Relaxed structures: Fm-3m CaF2(111) on Fm-3m CdF2(111)

1 cell of CaF2(111) on 1 of CdF2(111), with [01-1] along [10-1]; the film is strained by −0.9% and −0.9% in the plane and +1.0% along its normal. The learned potential PET-MAD placed the film on the substrate, for up to three pairs of terminations. DFT then relaxed up to 6 Å on each side of the interface, with the rest of the substrate held and the rest of the film rigid, and the same atoms of each slab alone.

The interface (6 Ca, 6 Cd and 24 F atoms), relaxed in r2SCAN+rVV10:
36
Lattice="3.8031 0 0 -1.9016 3.2936 0 0 0 50.4" pbc="T T F"
F 0.002 0.004 7.185
Cd 1.905 1.1 7.963
F 0.002 2.197 8.759
F 1.903 1.099 10.303
Cd 0.001 2.196 11.065
F 1.901 3.293 11.848
F 0 2.196 13.387
Cd 0 0 14.163
F 1.902 1.098 14.94
F 0 0 16.492
Cd 1.902 1.098 17.268
F 0 2.196 18.045
F 1.901 1.1 19.59
Cd 0 2.197 20.361
F 0 0.002 21.131
F -0.001 2.195 22.681
Cd 3.803 0 23.45
F 1.901 1.098 24.229
F 3.802 0 25.786
Ca 1.901 1.098 26.578
F -0.001 2.196 27.373
F 1.9 1.098 28.936
Ca -0.001 2.196 29.73
F 3.802 0 30.526
F -0.001 2.196 32.084
Ca 3.802 0 32.884
F 1.9 1.098 33.682
F 3.802 0 35.248
Ca 1.9 1.098 36.047
F -0.001 2.196 36.846
F 1.902 1.097 38.414
Ca -0.003 2.192 39.218
F 3.802 0 40.017
F 0 2.199 41.558
Ca 0.001 0.001 42.364
F 1.9 1.102 43.189

The strained slab of Fm-3m CaF2(111) alone (6 Ca and 12 F atoms), relaxed in r2SCAN+rVV10:
18
Lattice="3.8031 0 0 -1.9016 3.2936 0 0 0 30.72" pbc="T T F"
F 1.901 3.292 6.659
Ca 1.9 1.096 7.473
F -0.001 2.194 8.275
F 1.9 1.097 9.816
Ca -0.002 2.195 10.619
F 3.801 0 11.415
F -0.004 2.197 12.979
Ca 3.8 0.001 13.778
F 1.898 1.099 14.576
F 3.8 0.001 16.142
Ca 1.898 1.099 16.941
F -0.004 2.197 17.74
F 1.899 1.098 19.308
Ca -0.005 2.194 20.112
F 3.8 0.001 20.911
F -0.002 2.2 22.452
Ca 3.802 0.002 23.258
F 1.898 1.103 24.084
